Relaxed structures from a DFT study of the coincidence interface of RuAl(110) with Si-terminated 3C-SiC(111)

They can include metastable forms and reference structures, such as a clean host or a free molecule. Learned potentials proposed many of the starting structures, and made any amorphous part.

A slab (Al78C80Ru78Si80), relaxed in r2SCAN with the first 66 atoms held:
316
Lattice="-8.9482 8.4365 0 -5.9655 -12.6547 0 0 0 34.2943" pbc="T T F"
Si -3.815 -3.89 14.146
Si -0.074 -0.059 14.146
Si -10.503 2.496 14.124
Si -5.265 -9.761 14.204
Si -7.514 -7.659 14.223
Si -4.511 -6.818 14.17
Si -9.771 -5.572 14.2
Si -6.78 -4.674 14.156
Si -11.979 -3.455 14.195
Si -9.026 -2.583 14.177
Si -6.049 -1.751 14.176
Si -3.044 -0.958 14.219
Si -11.249 -0.466 14.169
Si -8.294 0.38 14.183
Si -5.274 1.254 14.181
Si -2.323 2.077 14.174
Si -7.533 3.327 14.2
Si -4.565 4.195 14.168
Si -9.776 5.385 14.172
Si -6.815 6.277 14.155
C -4.013 -8.504 14.746
C -8.513 -4.281 14.738
C -10.741 -2.169 14.725
C -6.298 4.601 14.744
C -7.003 -9.369 14.777
C -9.242 -7.257 14.812
C -3.277 -5.556 14.763
C -11.515 -5.171 14.804
C -5.529 -3.414 14.799
C -2.553 -2.676 14.788
C -4.812 -0.457 14.828
C -10.011 0.809 14.774
C -7.01 1.588 14.809
C -4.039 2.533 14.828
C -9.258 3.713 14.76
C -8.579 6.692 14.798
C -6.235 -6.357 14.906
C -13.73 -3.068 14.853
C -7.768 -1.312 14.852
C -1.851 0.371 14.864
Ru -6.372 -0.106 16.469
Ru -6.387 -4.475 16.606
Ru -9.369 -4.341 16.648
Ru -3.487 -0.151 16.589
Ru -0.463 -0.214 16.578
Ru -9.481 -8.559 16.669
Ru -6.478 -8.619 16.714
Ru -12.351 -4.353 16.73
Ru -3.326 -4.41 16.665
Ru -9.439 -0.077 16.71
Al -11.008 1.851 16.704
Al -7.975 -6.51 16.827
Al -10.937 -6.439 16.771
Al -4.968 -2.362 16.765
Al -13.923 -2.304 16.844
Al -2.023 -2.256 16.787
Al -10.909 -2.214 16.778
Al -7.884 -2.237 16.802
Ru -12.575 -0.149 16.842
Al -7.847 1.945 16.756
Al -4.851 2.019 16.823
Ru -6.439 4.141 16.788
Al -7.944 6.161 16.76
Al -7.885 -10.7 16.861
Al -4.991 -6.472 16.864
Ru -9.381 3.953 16.856
Si -9.83 -5.459 6.365
Si -3.843 -3.807 6.367
Si -2.326 2.057 6.443
Si -5.332 -9.775 6.469
Si -9.078 -2.562 6.53
Si -6.045 -1.681 6.476
Si -11.276 -0.455 6.46
Si -0.098 0.018 6.489
Si -5.326 1.208 6.476
Si -10.547 2.501 6.484
Si -7.56 3.351 6.483
Si -6.81 6.322 6.52
Si -7.586 -7.648 6.954
Si -4.553 -6.783 6.959
Si -6.834 -4.62 6.974
Si -12.039 -3.397 6.996
Si -3.075 -0.854 6.988
Si -8.31 0.402 6.96
Si -4.581 4.18 6.96
Si -9.79 5.47 6.972
C -7.052 -9.329 7.181
C -4.079 -8.489 7.156
C -9.309 -7.168 7.183
C -6.323 -6.356 7.181
C -3.331 -5.499 7.163
C -11.533 -5.092 7.226
C -8.563 -4.248 7.215
C -5.561 -3.39 7.181
C -13.765 -2.984 7.244
C -2.594 -2.575 7.21
C -10.792 -2.134 7.225
C -7.8 -1.301 7.175
C -4.801 -0.454 7.237
C -1.823 0.397 7.225
C -10.042 0.813 7.194
C -7.051 1.658 7.19
C -4.071 2.481 7.171
C -9.297 3.766 7.178
C -6.309 4.616 7.183
C -8.547 6.738 7.186
Si -7.058 -9.312 9.122
Si -4.066 -8.477 9.109
Si -3.324 -5.526 9.096
Si -11.531 -5.094 9.138
Si -8.549 -4.242 9.136
Si -5.565 -3.404 9.113
Si -13.765 -2.985 9.148
Si -10.779 -2.14 9.147
Si -7.792 -1.301 9.121
Si -4.811 -0.451 9.146
Si -1.834 0.388 9.145
Si -10.035 0.807 9.12
Si -7.047 1.655 9.12
Si -4.069 2.496 9.12
Si -9.286 3.756 9.114
Si -6.308 4.603 9.119
Si -8.549 6.715 9.134
Si -9.297 -7.199 9.159
Si -6.307 -6.367 9.209
Si -2.586 -2.575 9.167
C -6.553 -11.002 9.74
C -11.031 -6.783 9.749
C -5.052 -5.098 9.74
C -2.08 -4.273 9.731
C -9.525 -0.886 9.74
C -6.541 -0.039 9.749
C -11.765 1.22 9.723
C -8.783 2.069 9.734
C -5.804 2.909 9.737
C -8.036 5.015 9.738
C -8.785 -8.9 9.758
C -5.798 -8.069 9.758
C -8.047 -5.942 9.767
C -13.272 -4.683 9.757
C -10.274 -3.838 9.767
C -7.29 -2.985 9.751
C -4.319 -2.153 9.755
C -12.516 -1.723 9.754
C -1.335 -1.306 9.772
C -3.564 0.811 9.766
Si -5.047 -5.11 11.643
Si -2.075 -4.274 11.639
Si -9.524 -0.887 11.645
Si -11.759 1.208 11.633
Si -8.775 2.06 11.641
Si -5.799 2.914 11.646
Si -8.038 5.002 11.649
Si -6.546 -11.002 11.655
Si -8.78 -8.893 11.667
Si -5.789 -8.072 11.674
Si -11.03 -6.791 11.657
Si -8.038 -5.954 11.679
Si -13.265 -4.685 11.651
Si -10.27 -3.841 11.674
Si -7.287 -2.989 11.652
Si -4.314 -2.158 11.661
Si -12.502 -1.731 11.659
Si -1.332 -1.318 11.667
Si -6.541 -0.034 11.659
Si -3.562 0.807 11.669
C -3.808 -3.849 12.248
C -11.25 -0.473 12.248
C -10.514 2.469 12.233
C -5.284 -9.772 12.279
C -7.514 -7.635 12.296
C -4.546 -6.799 12.26
C -9.776 -5.543 12.287
C -6.777 -4.693 12.257
C -12.014 -3.435 12.271
C -9.008 -2.576 12.27
C -6.04 -1.729 12.278
C -3.07 -0.897 12.298
C -0.093 -0.043 12.264
C -8.274 0.368 12.263
C -5.287 1.23 12.279
C -2.31 2.061 12.278
C -7.527 3.308 12.27
C -4.552 4.177 12.251
C -9.774 5.421 12.256
C -6.809 6.278 12.258
Ru -6.447 -10.724 18.846
Al -7.958 -8.585 18.809
Ru -12.398 -6.479 18.841
Ru -3.46 -6.506 18.841
Ru -9.44 -6.446 18.829
Al -13.895 -4.379 18.845
Al -7.914 -4.361 18.781
Al -4.936 -4.381 18.782
Ru -9.409 -2.261 18.798
Ru -6.423 -2.259 18.773
Ru -12.41 -2.237 18.828
Ru -3.475 -2.241 18.799
Al -10.873 -0.156 18.847
Al -4.962 -0.154 18.799
Al -1.945 -0.175 18.831
Al -7.914 -0.147 18.806
Ru -3.438 1.926 18.844
Ru -9.436 1.997 18.77
Ru -6.419 1.953 18.797
Ru -9.422 6.146 18.779
Al -5.02 -8.595 18.928
Ru -6.464 -6.48 18.867
Al -10.94 -4.347 18.863
Al -10.986 4.076 18.894
Al -7.886 4.071 18.935
Al -4.9 4.068 18.851
Ru -9.41 -8.592 20.944
Ru -9.414 -4.359 20.936
Ru -6.44 -4.364 20.915
Ru -3.486 -4.373 20.943
Al -10.907 -2.256 20.932
Al -7.923 -2.255 20.918
Al -4.957 -2.258 20.927
Al -1.97 -2.269 20.923
Ru -6.439 -0.151 20.916
Ru -3.46 -0.163 20.936
Ru -0.472 -0.169 20.936
Ru -9.411 -0.142 20.927
Al -4.944 1.95 20.943
Al -10.908 1.959 20.933
Al -7.935 1.961 20.917
Al -7.93 6.163 20.935
Al -7.93 -10.719 20.961
Ru -6.475 -8.598 20.97
Al -10.911 -6.476 20.95
Al -7.951 -6.471 20.954
Al -4.954 -6.489 20.956
Ru -12.41 -4.374 20.954
Al -13.901 -2.263 20.95
Ru -12.402 -0.151 20.957
Ru -9.432 4.064 20.952
Ru -6.415 4.059 20.961
Al -10.908 -4.37 23.047
Al -7.927 -4.371 23.042
Al -4.962 -4.376 23.049
Ru -9.419 -2.261 23.048
Ru -6.443 -2.262 23.048
Ru -3.462 -2.267 23.049
Al -10.907 -0.153 23.044
Al -7.928 -0.152 23.038
Al -4.952 -0.156 23.04
Al -1.968 -0.159 23.045
Al -10.922 4.062 23.046
Al -7.929 4.063 23.046
Ru -6.44 -10.704 23.067
Al -7.943 -8.593 23.074
Al -4.953 -8.591 23.053
Ru -12.406 -6.481 23.06
Ru -9.425 -6.478 23.065
Ru -6.447 -6.483 23.061
Ru -3.456 -6.483 23.059
Al -13.902 -4.376 23.053
Ru -12.404 -2.263 23.056
Ru -9.42 1.956 23.052
Ru -6.441 1.954 23.052
Ru -3.46 1.951 23.061
Al -4.938 4.065 23.059
Ru -9.426 6.168 23.052
Ru -12.404 -4.372 25.145
Ru -9.421 -4.373 25.144
Ru -6.443 -4.373 25.146
Ru -3.458 -4.374 25.142
Ru -12.405 -0.154 25.145
Ru -9.422 -0.157 25.14
Ru -6.442 -0.157 25.141
Ru -3.461 -0.157 25.142
Ru -0.478 -0.156 25.146
Ru -9.423 4.063 25.143
Ru -6.442 4.064 25.146
Al -7.934 -10.701 25.165
Ru -9.427 -8.593 25.158
Ru -6.44 -8.593 25.154
Al -10.915 -6.482 25.165
Al -7.933 -6.483 25.166
Al -4.952 -6.482 25.16
Al -13.895 -2.265 25.163
Al -10.911 -2.265 25.156
Al -7.931 -2.264 25.155
Al -4.952 -2.266 25.154
Al -1.969 -2.265 25.154
Al -10.912 1.954 25.157
Al -7.931 1.953 25.156
Al -4.952 1.952 25.16
Al -7.934 6.173 25.158
Al -7.932 -8.592 27.24
Al -4.945 -8.592 27.234
Ru -3.454 -6.484 27.248
Al -13.897 -4.372 27.23
Al -10.913 -4.376 27.23
Al -7.932 -4.377 27.233
Al -4.948 -4.375 27.229
Ru -9.422 -2.267 27.25
Ru -6.441 -2.267 27.25
Ru -3.46 -2.264 27.248
Al -10.912 -0.158 27.227
Al -7.933 -0.159 27.227
Al -4.952 -0.156 27.228
Al -1.969 -0.154 27.23
Ru -9.423 1.954 27.248
Al -10.915 4.065 27.227
Al -7.934 4.063 27.229
Al -4.955 4.06 27.237
Ru -9.426 6.174 27.248
Ru -6.438 -10.7 27.256
Ru -12.41 -6.484 27.253
Ru -9.426 -6.485 27.258
Ru -6.438 -6.482 27.257
Ru -12.402 -2.266 27.251
Ru -6.445 1.949 27.25
Ru -3.459 1.952 27.256

A slab (Al78C80Ru78Si80, net moment 9.5 μB), relaxed in r2SCAN with the first 66 atoms held:
316
Lattice="-8.9482 8.4365 0 -5.9655 -12.6547 0 0 0 34.2943" pbc="T T F"
Si -3.815 -3.89 14.146
Si -0.074 -0.059 14.146
Si -10.503 2.496 14.124
Si -5.265 -9.761 14.204
Si -7.514 -7.659 14.223
Si -4.511 -6.818 14.17
Si -9.771 -5.572 14.2
Si -6.78 -4.674 14.156
Si -11.979 -3.455 14.195
Si -9.026 -2.583 14.177
Si -6.049 -1.751 14.176
Si -3.044 -0.958 14.219
Si -11.249 -0.466 14.169
Si -8.294 0.38 14.183
Si -5.274 1.254 14.181
Si -2.323 2.077 14.174
Si -7.533 3.327 14.2
Si -4.565 4.195 14.168
Si -9.776 5.385 14.172
Si -6.815 6.277 14.155
C -4.013 -8.504 14.746
C -8.513 -4.281 14.738
C -10.741 -2.169 14.725
C -6.298 4.601 14.744
C -7.003 -9.369 14.777
C -9.242 -7.257 14.812
C -3.277 -5.556 14.763
C -11.515 -5.171 14.804
C -5.529 -3.414 14.799
C -2.553 -2.676 14.788
C -4.812 -0.457 14.828
C -10.011 0.809 14.774
C -7.01 1.588 14.809
C -4.039 2.533 14.828
C -9.258 3.713 14.76
C -8.579 6.692 14.798
C -6.235 -6.357 14.906
C -13.73 -3.068 14.853
C -7.768 -1.312 14.852
C -1.851 0.371 14.864
Ru -6.372 -0.106 16.469
Ru -6.387 -4.475 16.606
Ru -9.369 -4.341 16.648
Ru -3.487 -0.151 16.589
Ru -0.463 -0.214 16.578
Ru -9.481 -8.559 16.669
Ru -6.478 -8.619 16.714
Ru -12.351 -4.353 16.73
Ru -3.326 -4.41 16.665
Ru -9.439 -0.077 16.71
Al -11.008 1.851 16.704
Al -7.975 -6.51 16.827
Al -10.937 -6.439 16.771
Al -4.968 -2.362 16.765
Al -13.923 -2.304 16.844
Al -2.023 -2.256 16.787
Al -10.909 -2.214 16.778
Al -7.884 -2.237 16.802
Ru -12.575 -0.149 16.842
Al -7.847 1.945 16.756
Al -4.851 2.019 16.823
Ru -6.439 4.141 16.788
Al -7.944 6.161 16.76
Al -7.885 -10.7 16.861
Al -4.991 -6.472 16.864
Ru -9.381 3.953 16.856
Si -5.339 -9.701 6.608
Si -7.565 -7.612 6.622
Si -4.592 -6.765 6.613
Si -9.779 -5.511 6.623
Si -6.809 -4.667 6.624
Si -3.836 -3.816 6.61
Si -9.024 -2.557 6.617
Si -6.065 -1.708 6.613
Si -3.09 -0.868 6.618
Si -11.3 -0.419 6.609
Si -0.128 -0.04 6.616
Si -8.304 0.401 6.613
Si -5.32 1.246 6.616
Si -2.343 2.083 6.618
Si -10.547 2.51 6.602
Si -7.564 3.348 6.609
Si -4.574 4.192 6.622
Si -9.812 5.458 6.615
Si -6.838 6.286 6.616
Si -12.04 -3.394 6.953
C -7.061 -9.307 7.234
C -4.081 -8.463 7.226
C -9.297 -7.198 7.241
C -6.318 -6.358 7.242
C -3.333 -5.515 7.214
C -11.535 -5.098 7.207
C -8.547 -4.247 7.237
C -5.567 -3.403 7.228
C -13.779 -2.979 7.197
C -2.589 -2.56 7.232
C -10.781 -2.132 7.198
C -7.799 -1.291 7.233
C -4.819 -0.448 7.23
C -1.84 0.391 7.24
C -10.04 0.814 7.22
C -7.055 1.658 7.224
C -4.07 2.503 7.239
C -9.297 3.767 7.22
C -6.311 4.609 7.226
C -8.556 6.716 7.235
Si -7.054 -9.307 9.136
Si -4.073 -8.467 9.132
Si -9.287 -7.205 9.142
Si -6.307 -6.364 9.141
Si -3.326 -5.52 9.117
Si -8.536 -4.254 9.144
Si -5.557 -3.409 9.129
Si -2.584 -2.568 9.131
Si -7.788 -1.297 9.132
Si -4.814 -0.454 9.133
Si -1.839 0.383 9.139
Si -10.035 0.813 9.122
Si -7.05 1.653 9.126
Si -4.066 2.498 9.14
Si -9.293 3.757 9.121
Si -6.312 4.599 9.129
Si -8.555 6.705 9.14
Si -11.529 -5.101 9.169
Si -13.775 -2.983 9.163
Si -10.774 -2.138 9.165
C -5.057 -5.104 9.742
C -2.078 -4.262 9.739
C -12.514 -1.73 9.749
C -9.524 -0.882 9.739
C -11.771 1.224 9.737
C -8.784 2.065 9.741
C -5.801 2.912 9.748
C -8.043 5.013 9.749
C -6.555 -11.005 9.751
C -8.781 -8.895 9.764
C -5.802 -8.059 9.762
C -11.028 -6.79 9.75
C -8.042 -5.947 9.765
C -13.27 -4.681 9.75
C -10.275 -3.838 9.763
C -7.289 -2.992 9.754
C -4.313 -2.146 9.755
C -1.337 -1.308 9.761
C -6.544 -0.036 9.757
C -3.565 0.802 9.765
Si -5.049 -5.112 11.637
Si -2.075 -4.269 11.635
Si -9.524 -0.885 11.648
Si -11.764 1.212 11.638
Si -8.776 2.057 11.642
Si -5.797 2.916 11.648
Si -6.545 -11.003 11.658
Si -8.778 -8.89 11.668
Si -5.79 -8.066 11.669
Si -11.029 -6.794 11.657
Si -8.033 -5.955 11.666
Si -13.264 -4.684 11.656
Si -10.27 -3.842 11.678
Si -7.284 -2.996 11.654
Si -4.311 -2.155 11.654
Si -12.502 -1.734 11.664
Si -1.335 -1.32 11.661
Si -6.542 -0.034 11.66
Si -3.561 0.8 11.666
Si -8.044 5.001 11.652
C -3.81 -3.849 12.248
C -11.251 -0.473 12.247
C -10.515 2.471 12.236
C -5.283 -9.77 12.279
C -7.514 -7.635 12.299
C -4.548 -6.798 12.266
C -9.774 -5.544 12.285
C -6.777 -4.695 12.262
C -12.014 -3.436 12.275
C -9.008 -2.576 12.268
C -6.039 -1.73 12.278
C -3.068 -0.897 12.303
C -0.092 -0.046 12.263
C -8.275 0.367 12.268
C -5.286 1.23 12.28
C -2.312 2.06 12.277
C -7.527 3.307 12.272
C -4.55 4.178 12.256
C -9.775 5.423 12.262
C -6.809 6.278 12.257
Ru -6.447 -10.723 18.846
Al -7.958 -8.584 18.809
Ru -12.398 -6.478 18.841
Ru -3.46 -6.505 18.841
Ru -9.44 -6.445 18.829
Al -13.895 -4.378 18.845
Al -7.914 -4.36 18.781
Al -4.937 -4.38 18.782
Ru -9.409 -2.261 18.798
Ru -6.423 -2.257 18.773
Ru -12.41 -2.236 18.828
Ru -3.475 -2.24 18.799
Al -10.872 -0.155 18.847
Al -4.962 -0.153 18.799
Al -1.944 -0.174 18.832
Al -7.914 -0.146 18.807
Ru -3.438 1.927 18.844
Ru -9.437 2 18.769
Ru -6.419 1.954 18.797
Ru -9.423 6.147 18.779
Al -5.021 -8.595 18.929
Ru -6.464 -6.479 18.867
Al -10.94 -4.347 18.863
Al -10.988 4.077 18.895
Al -7.886 4.073 18.936
Al -4.9 4.069 18.852
Ru -9.41 -8.59 20.944
Ru -9.414 -4.357 20.936
Ru -6.44 -4.362 20.915
Ru -3.486 -4.371 20.944
Al -10.907 -2.254 20.932
Al -7.923 -2.253 20.917
Al -4.957 -2.256 20.927
Al -1.97 -2.267 20.923
Ru -3.461 -0.161 20.937
Ru -0.472 -0.167 20.937
Ru -9.411 -0.14 20.927
Ru -6.439 -0.149 20.916
Al -10.908 1.961 20.933
Al -7.936 1.963 20.916
Al -4.944 1.952 20.942
Al -7.931 6.165 20.935
Al -7.93 -10.717 20.961
Ru -6.475 -8.596 20.971
Al -10.912 -6.474 20.95
Al -7.951 -6.469 20.954
Al -4.954 -6.487 20.956
Ru -12.411 -4.372 20.955
Al -13.901 -2.261 20.95
Ru -12.402 -0.149 20.958
Ru -9.433 4.066 20.952
Ru -6.415 4.061 20.962
Al -10.908 -4.367 23.049
Al -7.927 -4.368 23.043
Ru -9.419 -2.258 23.047
Ru -6.443 -2.259 23.048
Ru -3.462 -2.264 23.048
Al -10.907 -0.15 23.045
Al -4.953 -0.153 23.042
Al -1.968 -0.156 23.047
Al -7.929 -0.149 23.039
Al -10.922 4.065 23.048
Al -7.93 4.066 23.047
Ru -6.44 -10.701 23.066
Al -7.943 -8.59 23.075
Al -4.954 -8.588 23.055
Ru -12.407 -6.478 23.059
Ru -9.425 -6.475 23.064
Ru -6.447 -6.48 23.06
Ru -3.457 -6.48 23.058
Al -13.902 -4.373 23.055
Al -4.962 -4.373 23.051
Ru -12.404 -2.26 23.055
Ru -9.421 1.959 23.051
Ru -6.441 1.957 23.051
Ru -3.461 1.954 23.06
Al -4.938 4.068 23.061
Ru -9.427 6.171 23.051
Ru -12.404 -4.369 25.147
Ru -9.421 -4.369 25.147
Ru -6.443 -4.369 25.148
Ru -3.458 -4.37 25.144
Ru -12.405 -0.15 25.147
Ru -9.422 -0.153 25.142
Ru -6.442 -0.153 25.143
Ru -3.461 -0.154 25.145
Ru -0.478 -0.153 25.149
Ru -9.423 4.066 25.145
Ru -6.443 4.067 25.148
Al -7.935 -10.698 25.163
Ru -9.427 -8.589 25.16
Ru -6.44 -8.59 25.156
Al -10.916 -6.479 25.162
Al -7.933 -6.48 25.163
Al -4.952 -6.479 25.157
Al -13.896 -2.261 25.161
Al -10.911 -2.261 25.153
Al -7.932 -2.261 25.152
Al -4.952 -2.263 25.151
Al -1.97 -2.261 25.152
Al -10.912 1.958 25.154
Al -7.932 1.957 25.153
Al -4.952 1.956 25.158
Al -7.934 6.177 25.156
Al -7.932 -8.588 27.242
Al -4.945 -8.588 27.236
Ru -3.455 -6.479 27.25
Al -13.897 -4.368 27.232
Al -10.914 -4.372 27.232
Al -7.933 -4.372 27.235
Al -4.949 -4.37 27.231
Ru -3.461 -2.26 27.249
Al -10.912 -0.153 27.229
Al -7.933 -0.154 27.229
Al -4.952 -0.152 27.23
Al -1.969 -0.15 27.232
Ru -9.424 1.958 27.249
Al -10.915 4.069 27.229
Al -7.935 4.067 27.231
Al -4.955 4.064 27.239
Ru -9.426 6.178 27.249
Ru -6.439 -10.696 27.257
Ru -12.411 -6.48 27.254
Ru -9.427 -6.48 27.259
Ru -6.439 -6.478 27.258
Ru -12.402 -2.262 27.252
Ru -9.422 -2.263 27.251
Ru -6.442 -2.262 27.251
Ru -6.445 1.953 27.251
Ru -3.46 1.957 27.258
